Relaxed structures from a DFT study of interstitial B at the coincidence interface of NiAl(110) with O-terminated α-quartz SiO2(0001)

They can include metastable forms and reference structures, such as a clean host or a free molecule. Learned potentials proposed many of the starting structures, and made any amorphous part.

A slab (Al92BNi92O96Si40, net moment 1.6 μB), relaxed in r2SCAN with the first 54 atoms held:
321
Lattice="8.5906 0 0 0 20.2483 0 0 0 36.5" pbc="T T F"
Si 1.721 12.199 15.049
O 2.204 10.683 15.067
Si 1.805 7.101 15.336
Si 5.924 9.851 15.316
Si 1.688 17.089 15.341
Si 6.051 14.707 15.378
Si 6.151 19.43 15.353
Si 1.35 2.234 15.541
Si 5.831 4.633 15.468
O 5.475 0.411 16.125
O 1.165 8.38 16.137
O 6.087 8.532 16.229
O 5.422 11.062 16.289
O 6.557 13.489 16.318
O 2.344 15.921 16.283
O 1.01 3.581 16.354
O 2.326 6.003 16.386
O 5.229 15.69 16.383
O 0.728 17.831 16.438
O 6.41 18.176 16.367
O 6.87 3.853 16.504
Al 2.36 9.73 16.47
O 1.416 0.973 16.603
O 4.889 5.296 16.65
O 1.46 12.817 16.575
Al 8.49 4.444 17.481
Al 3.287 5 17.531
Al 5.874 12.322 17.498
Al 5.809 16.915 17.548
Al 3.006 16.685 17.829
Al 0.069 16.781 17.811
Al 0.117 0.612 17.944
Al 2.833 0.674 17.907
Al 5.644 0.659 17.853
Al 0.334 8.46 17.875
Al 0.188 12.48 17.932
Al 2.891 12.56 17.924
Ni 1.487 14.754 17.912
Al 5.774 8.43 17.958
Ni 4.417 14.513 18.017
Ni 7.367 14.653 18.017
Al 5.869 4.613 18.116
Ni 4.17 10.477 18.078
Ni 1.561 18.764 18.133
Ni 7.201 18.951 18.122
Ni 7.101 2.482 18.219
Ni 1.925 3.15 18.195
Ni 1.363 6.28 18.234
Ni 4.206 18.799 18.171
Ni 4.3 2.659 18.31
Ni 7.466 6.517 18.319
Ni 7.521 10.481 18.267
Ni 2.962 8.428 18.371
Ni 1.549 10.507 18.466
O 3.619 18.617 6.503
O 4.515 12.816 6.594
O 8.095 16.005 6.606
O 0.291 10.149 6.721
O 0.008 0.395 6.843
O 4.613 2.853 6.846
O 8.558 5.291 6.85
O 4.349 7.269 6.87
O 5.252 11.876 7.678
O 0.923 4.362 7.766
O 5.014 16.923 7.787
O 0.911 19.724 7.815
O 5.273 1.829 7.907
O 0.966 9.304 7.918
Si 7.527 16.323 8.05
Si 3.849 18.121 8.016
O 5.218 6.63 8.069
Si 4.05 12.869 8.143
Si 8.335 10.337 8.233
O 6.292 17.476 8.17
Si 8.287 0.369 8.429
Si 4.067 2.819 8.366
Si 8.297 5.2 8.441
Si 3.971 7.627 8.402
O 2.629 12.286 8.58
O 6.917 9.77 8.678
O 6.962 14.955 8.742
O 2.581 17.4 8.699
O 2.621 2.278 8.758
O 7.056 4.423 9.072
O 2.669 7.04 9.105
O 4.365 9.041 9.065
O 0.115 11.643 9.106
O 4.423 14.099 9.107
O 8.553 17.045 9.089
O 4.403 19.227 9.071
O 7.016 19.92 9.058
O 0.129 1.6 9.385
O 4.447 3.979 9.424
O 0.093 6.423 9.422
Si 5.735 9.573 9.749
Si 1.529 12.128 9.748
Si 5.808 14.618 9.795
Si 1.383 17.336 9.764
Si 5.695 19.638 9.929
Si 1.565 2.075 9.953
Si 5.846 4.386 10.13
Si 1.427 6.998 10.13
O 5.404 10.953 10.513
O 1.348 13.519 10.524
O 1.288 18.727 10.609
O 5.352 0.791 10.682
O 1.102 8.477 10.688
O 5.47 15.913 10.69
O 1.327 3.462 10.762
O 5.668 5.837 10.816
O 6.233 8.46 10.814
O 2.006 10.988 10.791
O 6.308 13.432 10.779
O 1.711 16.151 10.817
O 2.146 0.96 10.965
O 6 18.515 11.057
O 6.157 3.274 11.268
O 1.823 5.999 11.357
Si 1.655 9.666 11.636
Si 5.829 12.111 11.555
Si 1.588 14.737 11.552
Si 6.063 7.129 11.69
Si 5.788 17.074 11.746
Si 1.778 19.814 11.689
Si 5.725 1.823 11.849
Si 1.516 4.524 11.953
O 3.014 9.156 12.33
O 2.978 14.537 12.372
O 7.461 6.892 12.469
O 7.064 11.631 12.46
O 4.531 12.422 12.475
O 0.285 14.745 12.535
O 3.071 19.315 12.512
O 7.151 16.767 12.577
O 4.382 2.006 12.743
O 0.517 10.003 12.729
O 4.488 17.106 12.73
O 0.581 20.115 12.73
O 6.929 1.279 12.766
O 0.125 4.592 12.815
O 4.872 7.338 12.763
O 2.749 4.112 12.925
Si 3.886 13.626 13.338
Si 3.948 8.472 13.431
Si 8.174 15.881 13.444
Si 8.122 11.023 13.493
Si 3.876 18.369 13.533
Si 8.122 0.66 13.641
Si 8.047 5.869 13.561
Si 3.683 3.058 13.719
O 0.822 16.733 14.042
O 4.851 9.607 14.132
O 5.102 14.36 14.114
O 5.176 19.108 14.118
O 0.358 12.251 14.18
O 0.23 1.899 14.435
O 0.664 6.549 14.374
O 4.874 3.827 14.499
O 2.901 13.115 14.499
O 6.825 5.527 14.576
O 3.068 7.731 14.57
O 7.354 10.218 14.66
O 7.588 19.859 14.745
O 2.796 2.309 14.84
O 7.402 15.331 14.755
O 2.925 17.975 14.787
Ni 7.177 16.689 19.719
Ni 4.481 12.617 19.765
Ni 7.212 12.615 19.828
Ni 1.523 16.65 19.85
Ni 4.454 16.68 19.78
Ni 7.224 0.531 19.929
Al 0.119 14.619 19.904
Al 2.964 14.635 19.871
Al 5.851 14.644 19.9
Ni 1.516 0.438 19.991
Ni 4.362 0.491 19.998
Al 0.159 2.538 19.964
Ni 7.339 4.527 20.023
Ni 4.301 4.554 20.012
Al 5.812 6.528 20.035
Al 2.99 6.611 20.001
Ni 7.272 8.546 19.996
Al 5.835 10.588 19.983
Ni 1.551 12.59 20.021
Al 0.062 18.698 19.987
Al 5.802 18.743 19.991
Al 5.796 2.541 20.131
Ni 1.558 4.576 20.135
Ni 4.517 8.579 20.125
Al 2.919 18.689 20.058
Al 2.914 2.477 20.178
Al 0.157 6.569 20.215
Ni 1.478 8.594 20.243
Al 0.074 10.596 20.238
Al 3.063 10.559 20.168
Ni 1.545 14.634 21.887
Ni 7.238 14.639 21.92
Ni 4.416 14.653 21.893
Al 0.066 16.651 21.9
Al 2.978 16.652 21.905
Al 5.835 16.669 21.912
Al 0.077 0.472 22.01
Al 5.828 0.472 22.028
Ni 7.283 2.497 22.032
Ni 4.407 6.537 22.038
Al 0.075 12.635 22.015
Al 3.018 12.631 21.995
Al 5.817 12.631 21.958
Ni 1.487 18.675 22.014
Ni 4.407 18.674 21.994
Ni 7.246 18.688 22.01
Al 2.949 0.457 22.054
Ni 1.488 2.497 22.096
Ni 4.393 2.493 22.095
Al 0.106 4.525 22.11
Al 2.97 4.526 22.114
Al 5.83 4.519 22.064
Ni 7.231 6.524 22.089
Ni 1.59 6.555 22.129
Al 2.998 8.568 22.127
Al 5.859 8.56 22.102
Ni 1.572 10.607 22.132
Ni 4.451 10.591 22.118
Ni 7.196 10.616 22.112
Al 0.075 8.571 22.151
Al 0.101 14.638 23.947
Al 2.969 14.643 23.945
Ni 1.535 16.66 23.907
Ni 1.56 12.61 24.023
Al 5.816 14.65 23.962
Ni 4.405 16.683 23.974
Ni 7.233 16.665 23.999
Al 0.093 18.696 24.024
Al 2.95 18.698 24.007
Al 5.825 18.693 24.03
Ni 1.513 0.491 24.054
Ni 4.41 0.479 24.062
Ni 7.252 0.486 24.07
Al 0.087 2.513 24.107
Al 2.965 2.499 24.103
Al 5.842 2.494 24.105
Ni 1.542 4.533 24.134
Ni 4.423 4.502 24.119
Ni 7.247 4.535 24.138
Al 0.101 6.547 24.118
Al 3.008 6.542 24.125
Al 5.822 6.542 24.128
Ni 4.408 8.568 24.131
Ni 7.261 8.575 24.137
Al 0.093 10.6 24.09
Al 2.977 10.594 24.111
Al 5.827 10.603 24.131
Ni 4.409 12.614 24.099
Ni 7.214 12.618 24.051
Ni 1.537 8.574 24.155
Ni 7.284 14.667 25.948
Al 0.176 16.656 25.927
Al 0.091 12.627 25.993
Ni 1.543 14.614 25.97
Ni 4.346 14.675 25.957
Al 2.913 16.669 25.961
Ni 4.338 18.688 26.006
Ni 7.293 18.658 26.032
Al 5.832 0.409 26.105
Al 0.108 0.472 26.065
Al 2.96 0.475 26.054
Ni 1.541 2.498 26.108
Ni 4.413 2.48 26.144
Ni 7.257 2.497 26.139
Al 0.115 4.54 26.142
Al 2.994 4.509 26.142
Ni 1.592 6.549 26.088
Ni 7.241 6.562 26.123
Al 5.806 8.585 26.127
Ni 1.506 10.588 26.106
Ni 4.387 10.604 26.099
Ni 7.266 10.609 26.098
Al 2.987 12.609 26.119
Al 5.784 16.655 26.09
Ni 1.538 18.71 26.058
Al 5.827 4.526 26.183
Ni 4.401 6.554 26.176
Al 0.105 8.538 26.175
Al 2.96 8.582 26.16
Al 5.773 12.702 26.202
Ni 1.468 12.628 27.928
Ni 7.342 12.612 27.939
Ni 4.182 16.569 27.947
Ni 7.458 16.652 27.855
Ni 1.576 0.43 27.988
Ni 4.37 0.457 28.031
Ni 7.274 0.469 28.028
Ni 1.573 4.444 28.038
Ni 5.871 14.747 27.955
Ni 1.491 16.671 28.032
Ni 5.784 18.517 27.964
Ni 7.341 4.4 28.141
Ni 0.163 6.403 28.054
Ni 4.368 8.688 28.069
Ni 7.219 8.696 28.053
Al 5.827 10.665 28.148
Al 0.071 14.587 28.061
Al 2.974 14.563 28.08
Al 0.071 18.755 28.102
Al 0.143 2.409 28.205
Al 2.972 2.46 28.232
Al 5.82 2.457 28.224
Ni 4.372 4.536 28.174
Al 2.901 6.571 28.244
Al 5.824 6.683 28.215
Ni 1.485 8.585 28.154
Al 0.097 10.647 28.247
Al 2.909 10.644 28.172
Al 3.036 18.664 28.166
B 7.598 5.815 29.502
Al 5.861 16.711 29.573
Al 5.848 19.945 29.718
Al 8.45 7.822 29.816
Al 5.847 4.68 30.015
Al 8.586 16.672 29.954

A slab (Al92BNi92O96Si40, net moment 2 μB), relaxed in r2SCAN with the first 54 atoms held:
321
Lattice="8.5906 0 0 0 20.2483 0 0 0 36.5" pbc="T T F"
Si 1.721 12.199 15.049
O 2.204 10.683 15.067
Si 1.805 7.101 15.336
Si 5.924 9.851 15.316
Si 1.688 17.089 15.341
Si 6.051 14.707 15.378
Si 6.151 19.43 15.353
Si 1.35 2.234 15.541
Si 5.831 4.633 15.468
O 5.475 0.411 16.125
O 1.165 8.38 16.137
O 6.087 8.532 16.229
O 5.422 11.062 16.289
O 6.557 13.489 16.318
O 2.344 15.921 16.283
O 1.01 3.581 16.354
O 2.326 6.003 16.386
O 5.229 15.69 16.383
O 0.728 17.831 16.438
O 6.41 18.176 16.367
O 6.87 3.853 16.504
Al 2.36 9.73 16.47
O 1.416 0.973 16.603
O 4.889 5.296 16.65
O 1.46 12.817 16.575
Al 8.49 4.444 17.481
Al 3.287 5 17.531
Al 5.874 12.322 17.498
Al 5.809 16.915 17.548
Al 3.006 16.685 17.829
Al 0.069 16.781 17.811
Al 0.117 0.612 17.944
Al 2.833 0.674 17.907
Al 5.644 0.659 17.853
Al 0.334 8.46 17.875
Al 0.188 12.48 17.932
Al 2.891 12.56 17.924
Ni 1.487 14.754 17.912
Al 5.774 8.43 17.958
Ni 4.417 14.513 18.017
Ni 7.367 14.653 18.017
Al 5.869 4.613 18.116
Ni 4.17 10.477 18.078
Ni 1.561 18.764 18.133
Ni 7.201 18.951 18.122
Ni 7.101 2.482 18.219
Ni 1.925 3.15 18.195
Ni 1.363 6.28 18.234
Ni 4.206 18.799 18.171
Ni 4.3 2.659 18.31
Ni 7.466 6.517 18.319
Ni 7.521 10.481 18.267
Ni 2.962 8.428 18.371
Ni 1.549 10.507 18.466
O 3.619 18.617 6.502
O 4.515 12.817 6.594
O 8.094 16.003 6.606
O 0.291 10.149 6.721
O 0.008 0.393 6.844
O 4.615 2.853 6.846
O 8.557 5.292 6.849
O 4.349 7.268 6.87
O 5.253 11.876 7.678
O 0.922 4.362 7.764
O 5.015 16.924 7.786
O 0.913 19.725 7.817
O 5.274 1.829 7.909
O 0.965 9.304 7.918
Si 3.851 18.122 8.015
O 5.218 6.629 8.07
Si 4.051 12.869 8.143
Si 7.528 16.322 8.05
Si 8.336 10.338 8.232
O 6.294 17.475 8.171
Si 8.288 0.369 8.43
Si 4.068 2.819 8.366
Si 8.297 5.2 8.44
Si 3.971 7.627 8.402
O 2.63 12.287 8.58
O 6.917 9.772 8.678
O 6.964 14.954 8.745
O 2.583 17.402 8.699
O 2.621 2.279 8.757
O 7.057 4.423 9.072
O 2.669 7.041 9.104
O 4.366 9.041 9.065
O 0.116 11.644 9.105
O 4.425 14.1 9.107
O 8.555 17.045 9.089
O 4.406 19.229 9.068
O 7.018 19.918 9.061
O 0.129 1.601 9.385
O 4.448 3.979 9.424
O 0.093 6.423 9.421
Si 5.734 9.574 9.749
Si 1.529 12.129 9.747
Si 5.808 14.618 9.796
Si 1.384 17.335 9.763
Si 5.696 19.638 9.93
Si 1.565 2.075 9.953
Si 5.846 4.386 10.13
Si 1.427 6.998 10.13
O 5.403 10.953 10.512
O 1.347 13.519 10.524
O 1.289 18.726 10.61
O 5.352 0.792 10.682
O 1.102 8.477 10.688
O 5.47 15.913 10.691
O 1.328 3.462 10.762
O 5.669 5.838 10.816
O 6.233 8.461 10.814
O 2.006 10.987 10.791
O 6.307 13.432 10.781
O 1.712 16.15 10.816
O 2.147 0.96 10.963
O 5.998 18.516 11.059
O 6.157 3.275 11.268
O 1.823 5.999 11.356
Si 1.655 9.666 11.636
Si 5.829 12.111 11.556
Si 1.589 14.737 11.551
Si 6.063 7.13 11.69
Si 5.787 17.074 11.747
Si 1.778 19.814 11.689
Si 5.725 1.824 11.849
Si 1.516 4.524 11.953
O 3.014 9.156 12.33
O 2.978 14.537 12.372
O 7.461 6.893 12.469
O 7.064 11.63 12.46
O 4.531 12.421 12.476
O 0.285 14.746 12.535
O 3.07 19.316 12.513
O 7.15 16.767 12.578
O 4.381 2.006 12.743
O 0.517 10.003 12.729
O 4.486 17.105 12.731
O 0.581 20.116 12.73
O 6.929 1.28 12.766
O 0.125 4.593 12.814
O 4.872 7.339 12.763
O 2.749 4.113 12.926
Si 3.886 13.626 13.338
Si 3.948 8.473 13.431
Si 8.174 15.882 13.444
Si 8.122 11.023 13.493
Si 3.876 18.369 13.533
Si 8.121 0.66 13.641
Si 8.047 5.869 13.561
Si 3.683 3.058 13.719
O 0.822 16.734 14.042
O 4.851 9.607 14.132
O 5.102 14.36 14.113
O 5.176 19.107 14.118
O 0.359 12.251 14.18
O 0.23 1.899 14.435
O 0.664 6.548 14.374
O 4.873 3.827 14.5
O 2.901 13.115 14.5
O 6.825 5.526 14.576
O 3.068 7.731 14.569
O 7.355 10.218 14.66
O 7.587 19.859 14.744
O 2.796 2.309 14.84
O 7.402 15.331 14.755
O 2.925 17.975 14.787
Ni 7.177 16.692 19.715
Ni 4.481 12.613 19.768
Ni 7.213 12.611 19.823
Ni 1.522 16.65 19.84
Ni 4.456 16.678 19.769
Ni 7.222 0.533 19.931
Al 0.118 14.618 19.893
Al 2.963 14.634 19.861
Al 5.855 14.643 19.887
Ni 1.515 0.437 19.993
Ni 4.359 0.492 20.002
Al 0.155 2.54 19.969
Ni 7.338 4.532 20.027
Ni 4.298 4.555 20.017
Al 5.81 6.527 20.04
Al 2.989 6.611 20.009
Ni 7.273 8.544 19.998
Al 5.838 10.584 19.984
Ni 1.551 12.589 20.017
Al 0.061 18.702 19.988
Al 5.8 18.744 19.995
Al 5.796 2.543 20.135
Ni 1.558 4.576 20.142
Ni 4.517 8.579 20.133
Al 2.919 18.692 20.058
Al 2.914 2.478 20.182
Al 0.159 6.568 20.218
Al 0.078 10.589 20.239
Al 3.06 10.551 20.17
Ni 1.483 8.591 20.252
Al 5.829 12.626 21.95
Ni 1.536 14.629 21.861
Ni 4.427 14.644 21.862
Ni 7.242 14.639 21.903
Al 2.978 16.649 21.879
Al 0.062 16.654 21.884
Al 5.835 16.67 21.898
Al 0.077 0.471 22.015
Al 5.822 0.471 22.032
Ni 7.279 2.495 22.042
Al 0.077 12.631 22.009
Al 3.017 12.623 21.983
Ni 1.488 18.675 22.018
Ni 4.399 18.673 22.008
Ni 7.244 18.695 22.017
Al 2.943 0.457 22.062
Ni 1.483 2.492 22.096
Ni 4.39 2.49 22.103
Al 0.104 4.522 22.12
Al 2.965 4.524 22.129
Al 5.828 4.516 22.077
Ni 4.408 6.532 22.054
Ni 7.232 6.519 22.092
Ni 1.59 6.554 22.143
Al 3.001 8.565 22.141
Al 5.865 8.555 22.107
Ni 1.567 10.604 22.147
Ni 4.458 10.591 22.113
Ni 7.21 10.613 22.12
Al 0.08 8.566 22.161
Al 0.096 14.634 23.927
Al 2.964 14.636 23.873
Al 5.829 14.651 23.942
Ni 1.534 16.652 23.869
Ni 4.393 16.68 23.94
Ni 1.551 12.595 24.02
Ni 7.236 16.665 23.981
Al 0.097 18.69 24.029
Al 2.941 18.699 24.025
Al 5.816 18.685 24.035
Ni 1.506 0.482 24.072
Ni 4.404 0.465 24.073
Ni 7.247 0.45 24.074
Al 0.084 2.506 24.113
Al 2.951 2.496 24.107
Al 5.841 2.483 24.112
Ni 4.416 4.496 24.139
Al 0.103 6.546 24.131
Al 5.82 6.534 24.141
Ni 4.429 8.567 24.14
Ni 7.261 8.559 24.145
Al 0.093 10.597 24.116
Al 2.994 10.591 24.114
Al 5.843 10.603 24.129
Ni 4.43 12.61 24.057
Ni 7.225 12.622 24.056
Ni 1.53 4.54 24.155
Ni 7.252 4.524 24.163
Al 3 6.545 24.155
Ni 1.537 8.575 24.174
Ni 4.306 14.69 25.843
Ni 1.578 14.601 25.882
Ni 7.301 14.679 25.945
Al 0.197 16.657 25.895
Al 2.9 16.681 25.928
Al 0.082 12.638 26.029
Ni 7.281 18.645 26.033
Ni 4.347 18.699 26.033
Al 5.832 0.407 26.124
Al 0.097 0.471 26.076
Al 2.943 0.48 26.073
Ni 1.527 2.506 26.116
Ni 4.399 2.479 26.129
Ni 7.256 2.487 26.138
Ni 1.565 6.571 26.133
Ni 7.247 6.558 26.129
Al 2.998 8.597 26.149
Al 5.833 8.593 26.148
Ni 1.529 10.6 26.112
Ni 4.441 10.626 26.101
Ni 7.249 10.65 26.128
Al 3.021 12.608 26.075
Al 5.754 16.646 26.05
Ni 1.522 18.72 26.101
Al 2.974 4.522 26.153
Al 5.821 4.525 26.188
Al 0.105 4.55 26.19
Ni 4.406 6.565 26.214
Al 0.096 8.564 26.195
Al 5.794 12.735 26.223
Ni 7.425 16.579 27.75
Ni 1.555 12.608 27.896
Ni 5.615 14.673 27.901
Ni 4.157 16.656 27.9
Ni 1.528 0.459 28.01
Ni 4.351 0.498 28.036
Ni 7.303 0.495 28.038
Al 0.384 14.629 27.974
Al 3.079 14.563 28.042
Ni 1.507 16.763 28.019
Ni 5.82 18.479 28.032
Ni 1.565 4.502 28.073
Ni 0.11 6.498 28.108
Ni 1.568 8.659 28.096
Ni 4.411 8.684 28.082
Ni 7.241 8.717 28.108
Ni 7.346 12.872 28.093
Al 0.118 2.488 28.237
Al 2.956 2.498 28.241
Al 5.821 2.47 28.177
Ni 7.255 4.5 28.162
Ni 4.362 4.589 28.169
Al 5.929 6.673 28.23
Al 0.093 10.722 28.21
Al 2.98 10.672 28.167
Al 5.855 10.717 28.178
Al 0.007 18.714 28.171
Al 3.028 18.729 28.187
Al 2.881 6.607 28.273
B 7.127 14.731 29.03
Al 5.828 16.514 29.533
Al 5.834 20.013 29.695
Al 0.094 8.024 29.794
Al 8.509 16.374 29.905
Al 5.823 4.569 30

A slab (Al92BNi92O96Si40, net moment 1.9 μB), relaxed in r2SCAN with the first 54 atoms held:
321
Lattice="8.5906 0 0 0 20.2483 0 0 0 36.5" pbc="T T F"
Si 1.721 12.199 15.049
O 2.204 10.683 15.067
Si 1.805 7.101 15.336
Si 5.924 9.851 15.316
Si 1.688 17.089 15.341
Si 6.051 14.707 15.378
Si 6.151 19.43 15.353
Si 1.35 2.234 15.541
Si 5.831 4.633 15.468
O 5.475 0.411 16.125
O 1.165 8.38 16.137
O 6.087 8.532 16.229
O 5.422 11.062 16.289
O 6.557 13.489 16.318
O 2.344 15.921 16.283
O 1.01 3.581 16.354
O 2.326 6.003 16.386
O 5.229 15.69 16.383
O 0.728 17.831 16.438
O 6.41 18.176 16.367
O 6.87 3.853 16.504
Al 2.36 9.73 16.47
O 1.416 0.973 16.603
O 4.889 5.296 16.65
O 1.46 12.817 16.575
Al 8.49 4.444 17.481
Al 3.287 5 17.531
Al 5.874 12.322 17.498
Al 5.809 16.915 17.548
Al 3.006 16.685 17.829
Al 0.069 16.781 17.811
Al 0.117 0.612 17.944
Al 2.833 0.674 17.907
Al 5.644 0.659 17.853
Al 0.334 8.46 17.875
Al 0.188 12.48 17.932
Al 2.891 12.56 17.924
Ni 1.487 14.754 17.912
Al 5.774 8.43 17.958
Ni 4.417 14.513 18.017
Ni 7.367 14.653 18.017
Al 5.869 4.613 18.116
Ni 4.17 10.477 18.078
Ni 1.561 18.764 18.133
Ni 7.201 18.951 18.122
Ni 7.101 2.482 18.219
Ni 1.925 3.15 18.195
Ni 1.363 6.28 18.234
Ni 4.206 18.799 18.171
Ni 4.3 2.659 18.31
Ni 7.466 6.517 18.319
Ni 7.521 10.481 18.267
Ni 2.962 8.428 18.371
Ni 1.549 10.507 18.466
O 3.619 18.616 6.5
O 4.515 12.817 6.593
O 8.095 16 6.606
O 0.293 10.147 6.72
O 0.007 0.393 6.844
O 4.618 2.85 6.848
O 8.557 5.292 6.85
O 4.351 7.265 6.871
O 5.253 11.877 7.677
O 0.924 4.362 7.765
O 5.017 16.924 7.784
O 0.914 19.727 7.817
O 5.277 1.828 7.912
O 0.966 9.302 7.919
Si 3.853 18.122 8.014
O 5.22 6.628 8.071
Si 4.053 12.87 8.143
Si 7.53 16.321 8.051
Si 8.337 10.338 8.232
O 6.296 17.474 8.17
Si 8.289 0.37 8.431
Si 4.07 2.818 8.367
Si 8.298 5.2 8.441
Si 3.973 7.625 8.402
O 2.632 12.289 8.581
O 6.917 9.773 8.677
O 6.967 14.954 8.748
O 2.585 17.402 8.7
O 2.623 2.279 8.758
O 7.059 4.422 9.073
O 2.671 7.04 9.106
O 4.367 9.041 9.063
O 0.117 11.645 9.103
O 4.426 14.101 9.105
O 8.557 17.046 9.087
O 4.409 19.229 9.065
O 7.021 19.917 9.064
O 0.13 1.603 9.385
O 4.449 3.98 9.424
O 0.095 6.422 9.422
Si 5.735 9.574 9.748
Si 1.53 12.129 9.747
Si 5.809 14.619 9.797
Si 1.386 17.336 9.763
Si 5.696 19.639 9.93
Si 1.566 2.076 9.953
Si 5.847 4.386 10.131
Si 1.429 6.998 10.13
O 5.403 10.954 10.511
O 1.347 13.519 10.524
O 1.291 18.726 10.61
O 5.351 0.793 10.681
O 1.103 8.477 10.688
O 5.469 15.914 10.691
O 1.329 3.463 10.762
O 5.671 5.838 10.816
O 6.234 8.461 10.812
O 2.006 10.988 10.791
O 6.306 13.432 10.783
O 1.713 16.15 10.816
O 2.146 0.961 10.965
O 5.997 18.516 11.06
O 6.157 3.275 11.268
O 1.825 6 11.358
Si 1.655 9.667 11.635
Si 5.828 12.11 11.556
Si 1.589 14.737 11.551
Si 6.064 7.131 11.689
Si 5.786 17.075 11.748
Si 1.778 19.814 11.689
Si 5.725 1.824 11.849
Si 1.516 4.525 11.954
O 3.015 9.157 12.329
O 2.978 14.535 12.371
O 7.462 6.894 12.47
O 7.064 11.628 12.459
O 4.531 12.419 12.478
O 0.286 14.747 12.535
O 3.07 19.317 12.514
O 7.149 16.767 12.578
O 4.381 2.006 12.743
O 0.518 10.003 12.729
O 4.486 17.105 12.731
O 0.58 20.115 12.729
O 6.929 1.279 12.766
O 0.125 4.593 12.813
O 4.872 7.339 12.762
O 2.749 4.113 12.927
Si 3.886 13.625 13.338
Si 3.948 8.473 13.431
Si 8.174 15.882 13.443
Si 8.122 11.023 13.493
Si 3.876 18.369 13.534
Si 8.121 0.66 13.641
Si 8.047 5.869 13.561
Si 3.683 3.058 13.72
O 0.822 16.734 14.042
O 4.851 9.607 14.132
O 5.102 14.36 14.113
O 5.176 19.107 14.118
O 0.359 12.251 14.18
O 0.23 1.899 14.434
O 0.664 6.548 14.374
O 4.874 3.826 14.5
O 2.901 13.115 14.5
O 6.825 5.526 14.575
O 3.068 7.731 14.568
O 7.354 10.218 14.66
O 7.588 19.859 14.744
O 2.796 2.309 14.84
O 7.402 15.331 14.755
O 2.925 17.975 14.788
Ni 7.176 16.687 19.714
Ni 4.48 12.612 19.771
Ni 7.213 12.613 19.83
Ni 1.524 16.649 19.845
Ni 4.456 16.678 19.772
Ni 7.221 0.534 19.924
Al 0.119 14.617 19.904
Al 2.966 14.633 19.875
Al 5.849 14.641 19.904
Ni 1.516 0.437 19.985
Ni 4.362 0.494 19.991
Al 0.156 2.541 19.966
Ni 7.338 4.53 20.026
Ni 4.301 4.556 20.023
Al 5.811 6.528 20.04
Al 2.989 6.611 20.008
Ni 7.272 8.545 19.998
Al 5.836 10.587 19.983
Ni 1.552 12.59 20.024
Al 0.059 18.698 19.979
Al 5.803 18.742 19.983
Al 5.798 2.548 20.132
Ni 1.558 4.575 20.145
Ni 4.516 8.579 20.128
Al 2.922 18.69 20.052
Al 2.914 2.482 20.18
Al 0.157 6.568 20.219
Ni 1.478 8.59 20.245
Al 0.077 10.594 20.24
Al 3.059 10.557 20.171
Ni 1.544 14.634 21.892
Ni 7.241 14.635 21.926
Ni 4.415 14.655 21.907
Al 0.063 16.649 21.889
Al 2.978 16.653 21.892
Al 5.836 16.666 21.901
Al 0.072 0.475 21.999
Al 2.948 0.462 22.041
Al 5.831 0.476 22.017
Ni 7.28 2.499 22.043
Al 0.079 12.636 22.021
Al 3.015 12.632 22.004
Al 5.819 12.632 21.961
Ni 1.479 18.68 21.989
Ni 4.418 18.68 21.98
Ni 7.242 18.691 21.998
Ni 1.482 2.492 22.096
Ni 4.395 2.495 22.098
Al 0.104 4.527 22.119
Al 2.967 4.528 22.132
Al 5.827 4.521 22.076
Ni 4.406 6.541 22.052
Ni 7.23 6.526 22.096
Ni 1.59 6.555 22.14
Al 2.996 8.569 22.134
Al 5.862 8.562 22.106
Ni 1.569 10.608 22.139
Ni 4.453 10.597 22.113
Ni 7.202 10.617 22.113
Al 0.077 8.57 22.157
Ni 1.53 16.663 23.885
Ni 1.5 0.497 24.032
Ni 4.422 0.471 24.03
Ni 1.555 12.614 24.046
Al 0.105 14.64 23.96
Al 2.96 14.642 23.958
Al 5.821 14.653 23.967
Ni 4.404 16.673 23.951
Ni 7.236 16.664 23.984
Al 0.091 18.694 23.994
Al 2.95 18.695 23.953
Al 5.83 18.688 24.028
Ni 7.247 0.468 24.069
Al 0.081 2.514 24.113
Al 2.961 2.502 24.099
Al 5.841 2.486 24.113
Ni 4.422 4.497 24.148
Al 0.102 6.549 24.128
Al 5.816 6.54 24.139
Ni 4.416 8.565 24.131
Al 0.092 10.601 24.102
Al 2.985 10.598 24.111
Al 5.833 10.606 24.132
Ni 4.417 12.622 24.103
Ni 7.218 12.63 24.055
Ni 1.528 4.538 24.16
Ni 7.248 4.538 24.153
Al 2.997 6.54 24.153
Ni 1.537 8.575 24.164
Ni 7.259 8.574 24.15
Al 0.189 16.655 25.909
Al 2.914 16.661 25.939
Ni 4.295 18.691 25.945
Al 2.963 0.484 25.997
Al 0.085 12.632 26.008
Ni 1.537 14.617 26.025
Ni 4.351 14.67 25.956
Ni 7.279 14.687 25.969
Ni 1.562 18.719 25.972
Ni 7.341 18.674 26.016
Al 5.833 0.379 26.143
Al 0.109 0.48 26.065
Ni 1.537 2.502 26.11
Ni 4.416 2.467 26.146
Ni 7.248 2.47 26.137
Ni 7.242 6.547 26.126
Ni 1.56 6.553 26.135
Al 2.988 8.579 26.141
Al 5.816 8.578 26.143
Ni 1.52 10.591 26.107
Ni 4.403 10.608 26.099
Ni 7.26 10.61 26.11
Al 2.985 12.608 26.119
Al 5.768 16.673 26.068
Al 0.099 4.535 26.184
Al 2.974 4.511 26.157
Al 5.828 4.509 26.195
Ni 4.402 6.543 26.21
Al 0.097 8.545 26.186
Al 5.779 12.704 26.22
Ni 7.438 16.793 27.796
Ni 1.631 0.49 27.947
Ni 1.456 12.648 27.945
Ni 4.176 16.523 27.93
Ni 5.666 18.538 27.912
Ni 4.269 0.505 28.023
Ni 7.356 12.61 27.957
Ni 5.894 14.75 27.968
Ni 1.516 16.59 28.012
Ni 7.36 0.248 28.101
Ni 1.547 4.472 28.076
Ni 0.095 6.452 28.105
Ni 1.567 8.621 28.089
Ni 7.234 8.646 28.094
Ni 4.386 8.654 28.076
Al 3.006 14.513 28.098
Al 0.004 14.642 28.142
Al 3.071 18.642 28.139
Al 0.364 18.737 28.05
Al 0.114 2.412 28.21
Al 5.85 2.378 28.197
Ni 7.27 4.42 28.165
Ni 4.371 4.575 28.168
Al 5.922 6.623 28.229
Al 0.112 10.644 28.226
Al 5.841 10.645 28.158
Al 2.945 10.672 28.17
Al 2.973 2.525 28.252
Al 2.874 6.57 28.272
B 7.155 18.501 29.217
Al 5.851 16.636 29.549
Al 5.679 20.078 29.71
Al 0.097 7.978 29.79
Al 8.58 16.91 29.935
Al 5.83 4.489 29.991
